Relaxed crystal structures

Co2GaB (P-3m1), relaxed in r2SCAN:
{"group": "P-3m1", "cell": {"a": 2.865, "c": 5.913}, "sites": [["Co", "2d", "1/3", "2/3", 0.3227], ["Ga", "1a", 0, 0, 0], ["B", "1b", 0, 0, 0.5]]}

Co2GaB (C2/m), relaxed in r2SCAN:
{"group": "C2/m", "cell": {"a": 9.825, "b": 2.76, "c": 5.841, "beta": 94.06}, "sites": [["Co", "4i", 0.9655, 0, 0.2052], ["Co", "4i", 0.2288, 0, 0.1661], ["B", "4i", 0.5923, 0, 0.0482], ["Ga", "4i", 0.6302, 0, 0.4702]]}

Co2GaB (Amm2), relaxed in r2SCAN:
{"group": "Amm2", "cell": {"a": 2.997, "b": 2.771, "c": 19.089}, "sites": [["Co", "2a", 0, 0, 0.943], ["Co", "2b", 0.5, 0, 0.0548], ["B", "2b", 0.5, 0, 0.4701], ["B", "2a", 0, 0, 0.5232], ["Ga", "2a", 0, 0, 0.6422], ["Co", "2b", 0.5, 0, 0.2133], ["Ga", "2a", 0, 0, 0.7896], ["Co", "2b", 0.5, 0, 0.3612]]}

Co2GaB (Cmcm), relaxed in r2SCAN:
{"group": "Cmcm", "cell": {"a": 2.833, "b": 18.561, "c": 3.082}, "sites": [["Co", "4c", 0, 0.054, 0.25], ["Co", "4c", 0, 0.3615, 0.25], ["Ga", "4c", 0, 0.2016, 0.25], ["B", "4c", 0, 0.4716, 0.25]]}

Co2GaB (Pmm2), relaxed in r2SCAN:
{"group": "Pmm2", "cell": {"a": 2.966, "b": 2.845, "c": 55.166}, "sites": [["Co", "1a", 0, 0, 0], ["B", "1d", 0.5, 0.5, 0.0093], ["B", "1b", 0, 0.5, 0.0286], ["Co", "1c", 0.5, 0, 0.0367], ["Co", "1b", 0, 0.5, 0.0657], ["B", "1c", 0.5, 0, 0.0742], ["B", "1a", 0, 0, 0.0933], ["Co", "1d", 0.5, 0.5, 0.1018], ["Co", "1a", 0, 0, 0.1306], ["B", "1d", 0.5, 0.5, 0.1391], ["B", "1b", 0, 0.5, 0.1582], ["Co", "1c", 0.5, 0, 0.1667], ["Co", "1b", 0, 0.5, 0.1956], ["B", "1c", 0.5, 0, 0.204], ["B", "1a", 0, 0, 0.2231], ["Co", "1d", 0.5, 0.5, 0.2316], ["Co", "1a", 0, 0, 0.2605], ["B", "1d", 0.5, 0.5, 0.269], ["B", "1b", 0, 0.5, 0.288], ["Co", "1c", 0.5, 0, 0.2966], ["Co", "1b", 0, 0.5, 0.3255], ["B", "1c", 0.5, 0, 0.3339], ["B", "1a", 0, 0, 0.352], ["Co", "1d", 0.5, 0.5, 0.3625], ["Ga", "1a", 0, 0, 0.3925], ["Co", "1d", 0.5, 0.5, 0.4171], ["Ga", "1a", 0, 0, 0.4428], ["Co", "1d", 0.5, 0.5, 0.4682], ["Ga", "1a", 0, 0, 0.4933], ["Co", "1d", 0.5, 0.5, 0.5188], ["Ga", "1a", 0, 0, 0.5439], ["Co", "1d", 0.5, 0.5, 0.5691], ["Ga", "1a", 0, 0, 0.5943], ["Co", "1d", 0.5, 0.5, 0.6196], ["Ga", "1a", 0, 0, 0.6448], ["Co", "1d", 0.5, 0.5, 0.67], ["Ga", "1a", 0, 0, 0.6952], ["Co", "1d", 0.5, 0.5, 0.7204], ["Ga", "1a", 0, 0, 0.7456], ["Co", "1d", 0.5, 0.5, 0.7708], ["Ga", "1a", 0, 0, 0.796], ["Co", "1d", 0.5, 0.5, 0.8211], ["Ga", "1a", 0, 0, 0.8464], ["Co", "1d", 0.5, 0.5, 0.8716], ["Ga", "1a", 0, 0, 0.8969], ["Co", "1d", 0.5, 0.5, 0.9218], ["Ga", "1a", 0, 0, 0.9477], ["Co", "1d", 0.5, 0.5, 0.9721]]}

Co2GaB (Amm2), relaxed in r2SCAN:
{"group": "Amm2", "cell": {"a": 2.752, "b": 2.764, "c": 10.566}, "sites": [["Co", "2a", 0, 0, 0.902], ["Co", "2a", 0, 0, 0.6075], ["B", "2b", 0.5, 0, 0.0378], ["Ga", "2b", 0.5, 0, 0.2636]]}

Co2GaB (Cmcm), relaxed in r2SCAN:
{"group": "Cmcm", "cell": {"a": 2.756, "b": 19.215, "c": 3.025}, "sites": [["Co", "4c", 0, 0.0571, 0.25], ["Co", "4c", 0, 0.2148, 0.25], ["Ga", "4c", 0, 0.357, 0.25], ["B", "4c", 0, 0.4757, 0.25]]}

Co2GaB (C2/c), relaxed in r2SCAN:
{"group": "C2/c", "cell": {"a": 4.017, "b": 29.398, "c": 4.016, "beta": 92.53}, "sites": [["Co", "4e", 0, 0.0992, 0.25], ["Co", "4e", 0, 0.2006, 0.25], ["Co", "4e", 0, 0.2994, 0.25], ["Co", "4e", 0, 0.4012, 0.25], ["Co", "8f", 0.2445, 0.0273, 0.9953], ["Ga", "4e", 0, 0.6542, 0.25], ["Ga", "4e", 0, 0.7505, 0.25], ["Ga", "4e", 0, 0.8486, 0.25], ["B", "4e", 0, 0.5788, 0.25], ["B", "8f", 0.2427, 0.0457, 0.5064]]}
